Relaxed point defects in Cs2Mg3S4 (Ibam)

Each is one defect in a periodic cell, named by the atoms that it adds and removes. Nearby atoms may have rearranged, and its site needn't be the most stable one. Unless it was free, the lattice is the bulk crystal's, which may come from another functional.

One S vacancy (Cs12Mg18S23, charge +2), relaxed in r2SCAN+rVV10:
53
Lattice="0 11.5217 0 9.0885 5.7609 -7.1013 -9.0885 5.7609 -7.1013" pbc="T T T"
S 1.728 9.983 -12.087
S -1.691 13.104 -12.137
S -1.342 18.841 -12.05
Mg -3.028 14.723 -10.756
Mg 0.03 8.968 -10.724
Mg 3.05 11.485 -10.717
Mg -3.07 11.564 -10.743
Mg 3.026 19.883 -10.704
Mg -3.027 19.972 -10.673
Mg 3.18 14.535 -10.351
Mg -0.372 17.471 -10.405
Mg -0.264 13.529 -10.333
S -1.63 10.097 -9.382
S 1.304 18.782 -9.363
S 4.329 9.967 -9.336
S -4.279 13.133 -9.336
S -1.198 15.55 -9.339
S -4.666 18.846 -9.297
S 1.737 13.021 -9.24
S 4.785 15.757 -9.205
Cs 7.335 10.172 -7.253
Cs -7.667 7.045 -7.22
Cs -4.509 10.21 -7.223
Cs -7.438 12.974 -7.199
Cs 4.411 7.145 -7.137
Cs 1.435 10.126 -7.083
Cs -4.403 15.914 -7.133
Cs 7.665 15.918 -7.131
Cs -1.62 7.185 -7.01
Cs 4.647 12.904 -7.022
Cs 1.609 15.939 -6.996
Cs -1.426 12.867 -6.902
S 4.361 10.001 -4.978
S -1.321 4.238 -4.89
S 4.708 4.233 -4.929
S 1.325 7.317 -4.912
S -4.843 7.452 -4.918
S -1.714 9.969 -4.912
S -4.38 13.024 -4.934
S 1.715 13.097 -4.882
Mg -3.043 3.142 -3.583
Mg 3.059 8.378 -3.596
Mg 3.072 11.542 -3.568
Mg 3.03 3.174 -3.514
Mg 0.023 5.774 -3.52
Mg -2.992 8.379 -3.547
Mg 0.026 8.945 -3.549
Mg -3.024 11.524 -3.549
Mg 0.002 14.144 -3.519
S -1.307 7.336 -2.182
S 1.762 9.98 -2.208
S -1.728 13.079 -2.198
S 1.322 4.215 -2.116

One S vacancy (Cs12Mg18S23, charge -2), relaxed in r2SCAN+rVV10:
53
Lattice="0 11.5217 0 9.0885 5.7609 -7.1013 -9.0885 5.7609 -7.1013" pbc="T T T"
S -1.373 18.889 -12.071
S 1.725 9.974 -12.003
S -1.691 13.061 -11.991
Mg 3.02 15.091 -11.027
Mg -0.145 17.121 -10.763
Mg -0.008 8.889 -10.698
Mg -3.004 11.521 -10.655
Mg 0.036 14.335 -10.7
Mg -3.043 19.904 -10.672
Mg 3.058 11.568 -10.635
Mg -2.957 14.729 -10.637
Mg 3.015 19.883 -10.636
S 1.712 13.136 -9.371
S 1.271 18.758 -9.382
S -1.683 9.951 -9.301
S -4.338 13.066 -9.304
S -4.746 18.824 -9.311
S 4.308 9.943 -9.22
S 4.796 15.693 -9.161
S -1.447 15.733 -9.033
Cs -4.478 10.138 -7.222
Cs 1.388 10.135 -7.154
Cs 1.624 15.893 -7.214
Cs -1.613 7.102 -7.074
Cs 4.473 7.093 -7.073
Cs 7.416 10.152 -7.113
Cs -1.399 12.898 -7.095
Cs 4.597 12.921 -7.125
Cs -4.479 15.878 -7.111
Cs 7.715 15.96 -7.135
Cs -7.434 12.756 -6.96
Cs -7.591 7.205 -6.927
S -1.273 4.198 -4.872
S 4.699 4.227 -4.89
S -4.568 7.11 -4.935
S 1.34 7.296 -4.905
S -1.707 9.982 -4.891
S 4.351 9.971 -4.899
S 1.686 13.065 -4.899
S -4.332 13.155 -4.917
Mg 0.001 8.916 -3.552
Mg -3.154 11.486 -3.56
Mg -3.04 3.212 -3.529
Mg 3.004 3.159 -3.542
Mg 0.026 5.749 -3.52
Mg -3.075 8.364 -3.539
Mg 3.048 8.359 -3.543
Mg 3.011 11.508 -3.549
Mg -0.017 14.098 -3.505
S -1.3 7.313 -2.185
S 1.713 9.951 -2.169
S -1.756 13.053 -2.196
S 1.315 4.181 -2.124

One S vacancy (Cs12Mg18S23, charge -1, atomic moments summing to 0.2 μB), relaxed in r2SCAN+rVV10:
53
Lattice="0 11.5217 0 9.0885 5.7609 -7.1013 -9.0885 5.7609 -7.1013" pbc="T T T"
S 1.723 9.967 -12.007
S -1.703 13.077 -11.999
S -1.309 18.811 -12.037
Mg 2.946 14.973 -10.87
Mg 0.011 8.868 -10.679
Mg -3.007 11.517 -10.659
Mg 0.008 14.263 -10.664
Mg 0.026 17.108 -10.736
Mg -3.015 19.86 -10.675
Mg 3.025 11.575 -10.649
Mg -2.995 14.713 -10.634
Mg 3.037 19.882 -10.65
S -1.684 9.946 -9.314
S 4.331 9.979 -9.277
S -4.34 13.066 -9.297
S 1.707 13.125 -9.325
S -4.734 18.827 -9.295
S 1.321 18.779 -9.339
S 4.759 15.713 -9.227
S -1.402 15.741 -9.128
Cs -4.52 10.146 -7.153
Cs 1.614 15.899 -7.161
Cs -1.608 7.109 -7.102
Cs 4.454 7.108 -7.092
Cs 1.405 10.143 -7.136
Cs 7.417 10.159 -7.092
Cs -1.395 12.902 -7.11
Cs 4.598 12.92 -7.132
Cs -4.451 15.919 -7.089
Cs 7.676 15.914 -7.103
Cs -7.664 7.174 -7.007
Cs -7.435 12.829 -7.041
S -1.291 4.203 -4.89
S 4.737 4.201 -4.906
S -4.723 7.282 -4.945
S 1.32 7.308 -4.904
S -1.717 9.979 -4.896
S 4.344 9.968 -4.905
S -4.319 13.122 -4.924
S 1.702 13.075 -4.897
Mg -3.026 3.185 -3.536
Mg 3.031 3.161 -3.537
Mg 0.005 5.758 -3.528
Mg -3.083 8.364 -3.549
Mg 3.038 8.354 -3.547
Mg -0.014 8.916 -3.545
Mg -3.091 11.511 -3.541
Mg 3.024 11.517 -3.544
Mg -0.006 14.11 -3.52
S 1.321 4.199 -2.151
S -1.335 7.311 -2.19
S 1.709 9.957 -2.178
S -1.73 13.065 -2.178

One Mg vacancy (Cs12Mg17S24, charge -2), relaxed in r2SCAN+rVV10:
53
Lattice="0 11.5217 0 9.0885 5.7609 -7.1013 -9.0885 5.7609 -7.1013" pbc="T T T"
S -1.867 13.017 -12.175
S 1.496 15.967 -12.116
S 1.734 9.941 -11.984
S -1.313 18.826 -12.035
Mg -0.001 8.879 -10.655
Mg -3.04 11.51 -10.74
Mg -2.849 14.646 -10.671
Mg -0.002 17.159 -10.654
Mg -3.043 19.832 -10.658
Mg 3.04 19.831 -10.651
Mg 3.037 11.511 -10.571
Mg 2.844 14.645 -10.637
S -1.735 9.942 -9.327
S 4.386 9.903 -9.273
S -4.322 13.047 -9.299
S 4.705 15.748 -9.337
S 1.31 18.826 -9.274
S -1.497 15.962 -9.191
S -4.78 18.866 -9.249
S 1.863 13.014 -9.132
Cs -1.265 12.98 -7.407
Cs 1.557 15.873 -7.181
Cs 4.392 7.098 -7.093
Cs -1.615 7.172 -7.085
Cs -4.65 10.175 -7.074
Cs 1.452 10.156 -7.098
Cs -7.48 12.932 -7.12
Cs 4.695 12.861 -7.113
Cs -4.442 15.935 -7.134
Cs 7.636 15.92 -7.108
Cs 7.523 10.113 -7.028
Cs -7.822 7.221 -6.8
S -4.311 13.104 -4.958
S 4.7 4.142 -4.937
S -1.295 4.195 -4.929
S -4.769 7.29 -4.91
S 1.343 7.309 -4.885
S -1.703 9.976 -4.923
S 4.382 9.99 -4.871
S 1.707 13.053 -4.903
Mg -3.01 3.149 -3.57
Mg -0.002 5.747 -3.554
Mg -3.084 8.381 -3.572
Mg -0.002 8.918 -3.553
Mg -3.046 11.528 -3.584
Mg -0.001 14.096 -3.552
Mg 3.008 3.15 -3.537
Mg 3.083 8.382 -3.536
Mg 3.043 11.529 -3.521
S 1.294 4.197 -2.178
S -1.346 7.308 -2.221
S 1.7 9.975 -2.184
S -1.711 13.054 -2.203

One Mg vacancy (Cs12Mg17S24, charge -1, atomic moments summing to 0.6 μB), relaxed in r2SCAN+rVV10:
53
Lattice="0 11.5217 0 9.0885 5.7609 -7.1013 -9.0885 5.7609 -7.1013" pbc="T T T"
S -1.819 13.051 -12.141
S 1.449 15.897 -12.098
S 1.718 9.956 -11.986
S -1.32 18.809 -12.018
Mg 0 8.878 -10.655
Mg -3.035 11.514 -10.711
Mg -2.907 14.664 -10.668
Mg -0.011 17.174 -10.651
Mg -3.041 19.849 -10.655
Mg 3.038 19.849 -10.654
Mg 3.038 11.513 -10.601
Mg 2.91 14.664 -10.637
S 4.369 9.929 -9.276
S -1.719 9.954 -9.324
S -4.318 13.059 -9.298
S 4.711 15.743 -9.318
S 1.318 18.805 -9.293
S -4.764 18.857 -9.257
S 1.814 13.047 -9.174
S -1.458 15.896 -9.201
Cs -1.322 12.951 -7.298
Cs 4.394 7.108 -7.106
Cs -1.616 7.164 -7.079
Cs 1.436 10.139 -7.089
Cs 7.508 10.132 -7.073
Cs -4.634 10.171 -7.096
Cs -7.477 12.929 -7.128
Cs 4.698 12.868 -7.094
Cs -4.454 15.931 -7.117
Cs 1.567 15.898 -7.136
Cs 7.646 15.907 -7.116
Cs -7.772 7.186 -6.911
S -1.305 4.194 -4.929
S 4.72 4.17 -4.933
S -4.772 7.301 -4.913
S 1.337 7.306 -4.891
S -1.708 9.976 -4.921
S 4.378 9.981 -4.887
S -4.33 13.095 -4.95
S 1.714 13.058 -4.911
Mg -3.017 3.153 -3.565
Mg -0.001 5.743 -3.553
Mg -3.071 8.376 -3.568
Mg -0.001 8.92 -3.554
Mg -3.045 11.528 -3.575
Mg -0.002 14.097 -3.552
Mg 3.016 3.155 -3.543
Mg 3.069 8.374 -3.54
Mg 3.044 11.527 -3.53
S 1.304 4.194 -2.177
S -1.34 7.307 -2.217
S 1.706 9.975 -2.185
S -1.717 13.059 -2.193

One interstitial S atom (Cs12Mg18S25, charge -2), relaxed in r2SCAN+rVV10:
55
Lattice="0 11.5217 0 9.0885 5.7609 -7.1013 -9.0885 5.7609 -7.1013" pbc="T T T"
S -2.012 13.397 -12.37
S 1.91 21.183 -12.372
S 1.261 15.715 -12.06
S -1.362 18.869 -12.062
Mg -3.12 14.774 -10.778
Mg 3.022 19.807 -10.783
Mg -0.046 9.094 -10.721
Mg -2.663 11.522 -10.714
S -0.039 11.533 -10.691
Mg 2.572 11.542 -10.706
Mg -0.042 13.966 -10.714
Mg 3.026 14.797 -10.655
Mg -0.05 17.294 -10.714
Mg -3.122 19.795 -10.657
S 4.204 10 -9.416
S -4.303 13.061 -9.416
S -1.362 15.708 -9.376
S 1.268 18.873 -9.374
S 4.815 15.818 -9.347
S -4.912 18.783 -9.336
S -2.021 9.649 -9.064
S 1.938 13.427 -9.051
Cs 1.324 10.209 -7.261
Cs -1.414 12.853 -7.263
Cs 4.352 7.168 -7.176
Cs -4.743 10.135 -7.156
Cs 7.415 10.269 -7.212
Cs -7.52 12.793 -7.217
Cs 4.649 12.941 -7.154
Cs -4.451 15.895 -7.181
Cs -1.665 7.034 -7.114
Cs -7.772 7.095 -7.071
Cs 1.551 16.036 -7.112
Cs 7.68 15.968 -7.078
S -1.376 4.229 -4.966
S 1.281 7.321 -4.962
S -1.727 9.943 -5.002
S 4.187 10.04 -4.996
S -4.277 13.033 -5.004
S 1.632 13.125 -4.997
S 4.788 4.23 -4.92
S -4.886 7.313 -4.918
Mg -3.109 3.193 -3.605
Mg 3.011 3.185 -3.632
Mg -0.049 5.774 -3.615
Mg -3.11 8.367 -3.635
Mg 3.014 8.357 -3.601
Mg -0.047 8.917 -3.617
Mg -2.956 11.544 -3.624
Mg 2.865 11.53 -3.617
Mg -0.05 14.153 -3.616
S 1.281 4.226 -2.269
S -1.382 7.323 -2.273
S 1.635 9.937 -2.232
S -1.734 13.136 -2.232

One interstitial S atom (Cs12Mg18S25, charge -1, atomic moments summing to 0.7 μB), relaxed in r2SCAN+rVV10:
55
Lattice="0 11.5217 0 9.0885 5.7609 -7.1013 -9.0885 5.7609 -7.1013" pbc="T T T"
S -1.898 13.188 -12.259
S 1.799 21.395 -12.261
S 1.219 15.688 -12.104
S -1.318 18.901 -12.102
Mg -3.08 14.707 -10.76
Mg 3.048 14.819 -10.791
Mg -3.145 19.772 -10.789
Mg 2.982 19.879 -10.763
Mg -0.038 9.133 -10.678
Mg -2.942 11.512 -10.712
Mg 2.836 11.554 -10.709
Mg -0.057 13.938 -10.68
Mg -0.049 17.296 -10.734
S -0.029 11.547 -9.873
S 4.26 9.994 -9.388
S -4.361 13.071 -9.385
S -1.344 15.695 -9.38
S 4.772 15.796 -9.382
S -4.87 18.795 -9.378
S 1.247 18.892 -9.379
S -2.09 9.704 -9.21
S 2.009 13.37 -9.197
Cs -7.728 7.115 -7.171
Cs -1.661 7.075 -7.168
Cs 4.375 7.156 -7.199
Cs -4.763 10.155 -7.187
Cs 7.433 10.188 -7.18
Cs -7.531 12.878 -7.179
Cs 4.674 12.91 -7.181
Cs -4.472 15.913 -7.199
Cs 7.634 15.948 -7.176
Cs 1.564 15.996 -7.167
Cs 1.398 10.167 -7.107
Cs -1.492 12.894 -7.108
S -1.374 4.235 -4.981
S 4.715 4.214 -5.009
S -4.816 7.33 -5.008
S 1.28 7.31 -4.976
S -1.74 9.951 -5.015
S 4.269 10.005 -4.989
S -4.363 13.067 -4.992
S 1.643 13.115 -5.012
Mg -3.008 11.542 -3.65
Mg -3.096 3.187 -3.622
Mg 2.99 3.183 -3.647
Mg -0.049 5.771 -3.619
Mg -3.089 8.362 -3.648
Mg 3 8.361 -3.62
Mg -0.052 8.914 -3.633
Mg 2.911 11.528 -3.646
Mg -0.047 14.153 -3.632
S 1.279 4.225 -2.268
S -1.378 7.319 -2.27
S 1.643 9.956 -2.267
S -1.743 13.111 -2.267

One interstitial Cs atom (Cs13Mg18S24, charge +1), loosely relaxed in r2SCAN+rVV10:
55
Lattice="0 11.5217 0 9.0885 5.7609 -7.1013 -9.0885 5.7609 -7.1013" pbc="T T T"
S 1.737 9.886 -12.001
S -1.797 13.171 -12.004
S 1.306 15.818 -11.873
S -1.343 18.764 -11.934
Mg -3.062 11.573 -10.678
Mg -3.035 19.93 -10.664
Mg 0.002 8.897 -10.647
Mg 2.983 11.473 -10.628
Mg -0.06 14.158 -10.63
Mg 2.994 14.645 -10.589
Mg -3.089 14.763 -10.625
Mg 3.011 19.82 -10.598
Mg -0.043 17.293 -10.516
S -1.695 10.028 -9.354
S -4.692 18.779 -9.408
S 4.287 9.948 -9.25
S 1.631 13.034 -9.304
S -4.364 13.102 -9.292
S 4.663 15.77 -9.308
S -1.372 15.728 -9.218
S 1.279 18.856 -9.209
Cs -8.952 5.964 -7.127
Cs -1.68 7.14 -7.1
Cs 4.409 7.159 -7.102
Cs -6.646 8.189 -7.09
Cs 1.3 10.104 -7.102
Cs 7.425 10.202 -7.101
Cs -4.168 10.52 -7.103
Cs 4.319 12.703 -7.103
Cs -7.476 12.838 -7.101
Cs -1.303 12.981 -7.102
Cs 6.904 15.163 -7.098
Cs -4.468 15.897 -7.107
Cs 1.604 15.946 -7.099
S -1.373 4.21 -4.99
S 1.276 7.33 -4.993
S 4.292 9.946 -4.956
S 4.658 4.244 -4.887
S 1.629 13.03 -4.895
S -4.371 13.106 -4.92
S -4.685 7.261 -4.785
S -1.695 10.032 -4.846
Mg -0.048 5.771 -3.68
Mg 2.988 3.118 -3.605
Mg -3.096 3.249 -3.587
Mg 3.017 8.291 -3.613
Mg 0.003 8.895 -3.555
Mg 2.986 11.47 -3.576
Mg -0.068 14.158 -3.577
Mg -3.03 8.412 -3.528
Mg -3.071 11.578 -3.529
S 1.297 4.29 -2.325
S -1.339 7.247 -2.256
S 1.747 9.874 -2.207
S -1.812 13.18 -2.207

One interstitial Mg atom (Cs12Mg19S24, charge +2), relaxed in r2SCAN+rVV10:
55
Lattice="0 11.5217 0 9.0885 5.7609 -7.1013 -9.0885 5.7609 -7.1013" pbc="T T T"
S 1.338 15.802 -12.062
S -1.331 18.77 -12.063
S 1.565 10.064 -11.893
S -1.559 12.984 -11.891
Mg 3.044 14.709 -10.752
Mg -3.039 19.861 -10.753
Mg -3.198 11.524 -10.661
Mg 0.003 11.524 -10.663
Mg 3.202 11.522 -10.659
Mg 0.004 14.406 -10.657
Mg 0.001 17.284 -10.656
Mg 0.002 20.164 -10.658
Mg -3.039 14.711 -10.566
Mg 3.042 19.861 -10.565
S -1.56 10.068 -9.429
S 1.564 12.98 -9.428
S 4.35 9.963 -9.26
S -4.343 13.083 -9.26
S 4.682 15.693 -9.303
S -1.332 15.796 -9.251
S 1.334 18.77 -9.252
S -4.676 18.875 -9.303
Cs -7.633 7.16 -7.213
Cs 7.484 10.132 -7.158
Cs -7.48 12.911 -7.159
Cs 7.639 15.887 -7.214
Cs 4.443 7.11 -7.112
Cs -1.606 7.15 -7.054
Cs -4.644 10.181 -7.104
Cs 4.65 12.866 -7.101
Cs -4.441 15.936 -7.115
Cs 1.609 15.896 -7.055
Cs 1.451 10.125 -7.002
Cs -1.445 12.922 -7.002
S 4.743 4.203 -4.958
S -4.739 7.322 -4.955
S -1.322 4.209 -4.916
S 1.326 7.316 -4.915
S 4.41 9.936 -4.913
S -1.731 9.985 -4.911
S -4.408 13.112 -4.911
S 1.736 13.061 -4.911
Mg -3.023 3.161 -3.556
Mg 3.028 3.163 -3.557
Mg 0.002 5.761 -3.556
Mg -3.023 8.361 -3.557
Mg 3.029 8.362 -3.557
Mg 0.002 8.935 -3.554
Mg -3.081 11.523 -3.556
Mg 3.086 11.525 -3.556
Mg 0.001 14.111 -3.555
S 1.327 4.209 -2.197
S -1.323 7.313 -2.197
S 1.738 9.985 -2.2
S -1.734 13.061 -2.198

One interstitial Mg atom (Cs12Mg19S24, charge +1, atomic moments summing to 0.2 μB), relaxed in r2SCAN+rVV10:
55
Lattice="0 11.5217 0 9.0885 5.7609 -7.1013 -9.0885 5.7609 -7.1013" pbc="T T T"
S 1.371 15.828 -12.044
S -1.323 18.765 -12.036
S 1.69 9.897 -11.927
S -1.781 13.105 -11.947
Mg 0.07 11.585 -10.966
Mg 0.054 8.647 -10.656
Mg 3.148 11.488 -10.66
Mg -3.228 11.592 -10.669
Mg 0.002 14.335 -10.739
Mg 3.011 14.636 -10.719
Mg -3.009 19.918 -10.749
Mg -3.08 14.747 -10.562
Mg 0.019 17.27 -10.632
Mg 3.07 19.781 -10.562
S -1.502 10.152 -9.538
S 4.356 9.937 -9.26
S 1.566 12.958 -9.344
S 4.681 15.685 -9.306
S -1.313 15.763 -9.261
S -4.649 18.894 -9.304
S -4.386 13.111 -9.213
S 1.338 18.755 -9.202
Cs -7.633 7.163 -7.225
Cs 7.65 15.897 -7.183
Cs -1.607 7.137 -7.079
Cs 4.443 7.125 -7.086
Cs 7.477 10.143 -7.134
Cs -4.648 10.173 -7.077
Cs -7.476 12.903 -7.145
Cs 4.624 12.865 -7.098
Cs -4.457 15.928 -7.075
Cs 1.612 15.881 -7.076
Cs 1.443 10.14 -7.03
Cs -1.425 12.922 -7.043
S -1.32 4.214 -4.903
S 4.724 4.223 -4.947
S -4.725 7.289 -4.93
S 1.324 7.318 -4.908
S -1.726 9.962 -4.92
S 4.353 9.985 -4.892
S -4.35 13.067 -4.908
S 1.726 13.082 -4.893
Mg -3.017 3.144 -3.55
Mg 3.03 3.174 -3.541
Mg 0.004 5.768 -3.547
Mg -3.027 8.347 -3.548
Mg 3.011 8.384 -3.54
Mg -0.002 8.93 -3.55
Mg -3.052 11.501 -3.546
Mg 3.056 11.551 -3.526
Mg 0.005 14.123 -3.536
S 1.327 4.227 -2.184
S -1.319 7.316 -2.179
S 1.708 9.997 -2.182
S -1.72 13.053 -2.186

S in place of one Cs atom (Cs11Mg18S25, charge +1), relaxed in r2SCAN+rVV10:
54
Lattice="0 11.5217 0 9.0885 5.7609 -7.1013 -9.0885 5.7609 -7.1013" pbc="T T T"
S 1.374 15.585 -12.441
S -1.325 18.895 -12.153
S -1.812 13.06 -12.063
S 1.749 9.943 -12.016
Mg 3.114 14.551 -10.778
Mg 0.029 8.912 -10.704
Mg 3.073 11.477 -10.69
Mg -0.05 13.929 -10.744
Mg -3.072 14.654 -10.661
Mg -0.222 17.347 -10.727
Mg 3.035 19.834 -10.683
Mg -2.991 19.905 -10.708
Mg -3.049 11.51 -10.63
S 1.727 13.09 -9.398
S -1.228 15.647 -9.414
S 4.656 15.748 -9.382
S 1.304 18.68 -9.424
S 4.308 9.913 -9.27
S -1.658 9.956 -9.32
S -4.592 18.747 -9.318
S -4.337 13.062 -9.242
Cs 4.415 7.029 -7.106
Cs -1.593 7.068 -7.107
S -7.892 8.666 -7.104
Cs -4.467 10.041 -7.108
Cs 1.425 10.106 -7.107
Cs 7.174 10.137 -7.11
Cs -1.447 12.889 -7.105
Cs -7.399 12.99 -7.109
Cs 4.642 12.995 -7.109
Cs 1.611 15.846 -7.108
Cs -4.604 15.997 -7.11
Cs 8.083 16.22 -7.107
S -4.338 13.064 -4.969
S -4.592 7.225 -4.899
S 4.31 9.914 -4.944
S -1.661 9.957 -4.897
S -1.225 4.12 -4.797
S 4.657 4.223 -4.836
S 1.305 7.158 -4.787
S 1.729 13.089 -4.816
Mg -3.048 11.513 -3.583
Mg -3.068 3.13 -3.549
Mg -0.221 5.822 -3.487
Mg 3.037 8.313 -3.53
Mg -2.993 8.382 -3.506
Mg 0.024 8.911 -3.512
Mg 3.072 11.476 -3.523
Mg -0.049 13.924 -3.464
Mg 3.115 3.029 -3.437
S 1.743 9.941 -2.203
S -1.326 7.37 -2.063
S -1.812 13.056 -2.144
S 1.367 4.054 -1.773

S in place of one Cs atom (Cs11Mg18S25, charge -1), relaxed in r2SCAN+rVV10:
54
Lattice="0 11.5217 0 9.0885 5.7609 -7.1013 -9.0885 5.7609 -7.1013" pbc="T T T"
S 1.179 14.773 -12.699
S -1.881 12.946 -12.061
S -1.281 18.816 -12.058
S 1.698 9.921 -12.02
S 1.978 16.432 -11.66
Mg -0.034 13.835 -10.791
Mg -0.027 8.938 -10.658
Mg -3.151 11.449 -10.659
Mg 3.03 11.468 -10.689
Mg -3.054 14.619 -10.697
Mg -3.031 19.846 -10.731
Mg 2.993 19.838 -10.66
Mg 3.126 14.557 -10.62
Mg -0.033 17.342 -10.588
S -1.221 15.595 -9.438
S -4.696 18.746 -9.392
S -1.775 9.933 -9.307
S 4.337 9.914 -9.311
S 1.718 13.022 -9.312
S -4.397 13.053 -9.29
S 4.834 15.649 -9.227
S 1.26 18.9 -9.209
Cs 4.43 7.047 -7.155
Cs -4.814 9.923 -7.158
Cs 7.437 10.03 -7.214
Cs -7.481 12.867 -7.216
Cs 1.608 15.832 -7.163
Cs 8.013 16.143 -7.175
Cs -1.671 7.078 -7.12
Cs 1.415 10.175 -7.117
Cs -1.523 12.841 -7.125
Cs 4.745 12.84 -7.122
Cs -4.659 15.99 -7.138
S 4.702 4.138 -4.975
S -1.317 4.156 -4.981
S 1.314 7.272 -5.013
S -1.723 9.925 -4.954
S 4.344 9.918 -4.974
S 1.687 13.012 -4.973
S -4.388 13.052 -4.954
S -4.616 7.218 -4.843
Mg -3.055 3.135 -3.628
Mg 3.018 3.071 -3.6
Mg 0.02 5.707 -3.634
Mg 3.02 8.306 -3.625
Mg 0.013 8.873 -3.627
Mg -3.08 11.469 -3.596
Mg 3.01 11.473 -3.604
Mg 0.002 14.059 -3.554
Mg -2.958 8.32 -3.513
S 1.333 4.184 -2.288
S 1.714 9.905 -2.278
S -1.774 13.045 -2.27
S -1.237 7.263 -2.21

S in place of one Cs atom (Cs11Mg18S25, charge -3), loosely relaxed in r2SCAN+rVV10:
54
Lattice="0 11.5217 0 9.0885 5.7609 -7.1013 -9.0885 5.7609 -7.1013" pbc="T T T"
S -1.904 13.188 -11.983
S -1.358 18.733 -12.013
S 1.674 21.066 -12.013
S 1.399 15.968 -11.748
Mg 0.426 13.673 -11.504
Mg 2.723 11.593 -11.146
Mg -3.044 19.907 -10.779
Mg -3.115 11.542 -10.668
Mg -0.051 8.771 -10.615
Mg 3.117 14.585 -10.634
Mg 2.987 19.714 -10.554
Mg -3.03 14.781 -10.535
Mg -0.162 17.225 -10.45
S -4.727 18.844 -9.462
S -1.758 9.971 -9.356
S 4.218 9.969 -9.382
S 1.636 13.026 -9.403
S -4.423 13.07 -9.283
S 4.759 15.804 -9.231
S 1.213 18.81 -9.093
S -1.592 15.926 -9.035
Cs 4.738 12.819 -7.263
Cs 1.408 10.243 -7.208
Cs -1.551 12.94 -7.207
Cs 1.513 15.83 -7.241
Cs 4.452 7.142 -7.119
Cs 7.77 10.038 -7.085
Cs -7.356 12.823 -7.123
Cs -4.766 16.186 -7.09
Cs 8.278 16.414 -7.078
Cs -1.725 7.23 -7.02
Cs -5.152 9.614 -7.008
S -7.334 6.983 -6.119
S 4.72 4.238 -5.017
S 1.324 7.325 -4.997
S 4.364 9.986 -4.97
S 1.658 13.083 -4.991
S -1.331 4.234 -4.917
S -1.63 10.053 -4.85
S -4.365 13.055 -4.943
S -4.353 7.228 -4.58
Mg 3.021 3.163 -3.664
Mg -3.119 3.23 -3.599
Mg -0.001 5.8 -3.598
Mg 3.06 8.363 -3.636
Mg 0.086 8.938 -3.582
Mg 3.013 11.54 -3.638
Mg -3.046 11.572 -3.563
Mg -0.02 14.128 -3.546
Mg -2.855 8.497 -3.339
S 1.347 4.251 -2.31
S 1.785 9.96 -2.279
S -1.79 13.167 -2.223
S -1.124 7.379 -2.086

S in place of one Cs atom (Cs11Mg18S25, charge -2, atomic moments summing to 0.6 μB), loosely relaxed in r2SCAN+rVV10:
54
Lattice="0 11.5217 0 9.0885 5.7609 -7.1013 -9.0885 5.7609 -7.1013" pbc="T T T"
S -1.926 13.142 -11.998
S -1.343 18.743 -12.031
S 1.625 21.256 -12.023
S 1.372 15.774 -11.94
Mg 0.357 13.564 -11.349
Mg 2.918 11.597 -10.917
Mg -3.131 11.524 -10.654
Mg -3.051 19.873 -10.747
Mg -0.066 8.786 -10.628
Mg 3.106 14.669 -10.613
Mg -0.08 17.171 -10.568
Mg 3.006 19.803 -10.617
Mg -3.023 14.759 -10.545
S 4.249 10.015 -9.403
S -4.739 18.855 -9.386
S -1.755 9.956 -9.34
S -4.417 13.067 -9.259
S 1.704 13.062 -9.331
S 4.766 15.831 -9.24
S 1.282 18.788 -9.226
S -1.48 15.873 -9.122
Cs 1.407 10.216 -7.18
Cs 4.753 12.857 -7.194
Cs -1.493 12.965 -7.209
Cs 1.538 15.872 -7.179
Cs -1.684 7.182 -7.066
Cs 4.425 7.164 -7.118
Cs -4.894 9.894 -7.079
Cs 7.692 10.045 -7.097
Cs -7.436 12.867 -7.125
Cs -4.708 16.143 -7.1
Cs 8.01 16.247 -7.142
S -7.465 6.59 -5.962
S 4.72 4.21 -4.995
S 1.325 7.339 -4.992
S -4.379 13.101 -4.973
S 1.668 13.08 -4.961
S -1.312 4.243 -4.93
S 4.355 9.996 -4.931
S -1.65 10.071 -4.885
S -4.446 7.356 -4.717
Mg -3.084 3.241 -3.622
Mg 3.016 3.157 -3.621
Mg 0.013 5.801 -3.592
Mg 3.048 8.369 -3.601
Mg 0.062 8.954 -3.594
Mg 3.001 11.543 -3.582
Mg -3.054 11.598 -3.585
Mg -0.009 14.137 -3.533
Mg -2.891 8.507 -3.405
S 1.344 4.257 -2.267
S 1.749 9.955 -2.24
S -1.802 13.178 -2.23
S -1.185 7.376 -2.135

S in place of one Cs atom (Cs11Mg18S25, charge +2, atomic moments summing to 0.6 μB), relaxed in r2SCAN+rVV10:
54
Lattice="0 11.5217 0 9.0885 5.7609 -7.1013 -9.0885 5.7609 -7.1013" pbc="T T T"
S 1.362 15.475 -12.501
S -1.834 13.052 -12.113
S -1.344 18.899 -12.128
S 1.756 9.932 -12.043
Mg -0.058 13.845 -10.769
Mg 0.025 8.948 -10.71
Mg -3.059 11.527 -10.657
Mg 3.069 11.481 -10.718
Mg 3.097 14.543 -10.744
Mg -3.059 14.661 -10.688
Mg 3.03 19.832 -10.684
Mg -3.011 19.932 -10.691
Mg -0.287 17.42 -10.62
S 1.72 13.058 -9.399
S -1.192 15.603 -9.438
S 4.635 15.743 -9.367
S 1.292 18.728 -9.395
S 4.305 9.93 -9.29
S -1.657 9.997 -9.339
S -4.332 13.087 -9.257
S -4.626 18.789 -9.282
Cs 4.366 7.049 -7.101
Cs -1.61 7.115 -7.109
S -7.454 8.528 -7.075
Cs 1.433 10.124 -7.105
Cs 7.203 10.117 -7.106
Cs -4.359 10.172 -7.116
Cs -1.4 12.908 -7.11
Cs -7.427 12.968 -7.12
Cs 4.629 12.983 -7.102
Cs 1.607 15.843 -7.109
Cs -4.579 15.993 -7.114
Cs 8.024 16.174 -7.109
S -4.334 13.076 -4.962
S -4.623 7.257 -4.928
S 4.318 9.941 -4.934
S -1.664 9.987 -4.883
S -1.173 4.068 -4.762
S 4.626 4.234 -4.833
S 1.297 7.214 -4.817
S 1.721 13.061 -4.819
Mg -0.278 5.9 -3.598
Mg -3.075 11.506 -3.567
Mg 3.084 3.028 -3.463
Mg -3.062 3.142 -3.536
Mg 3.033 8.338 -3.534
Mg -3.009 8.394 -3.523
Mg 0.023 8.951 -3.505
Mg 3.079 11.485 -3.505
Mg -0.067 13.804 -3.439
S 1.744 9.957 -2.177
S -1.339 7.372 -2.086
S -1.865 13.041 -2.113
S 1.309 3.887 -1.679
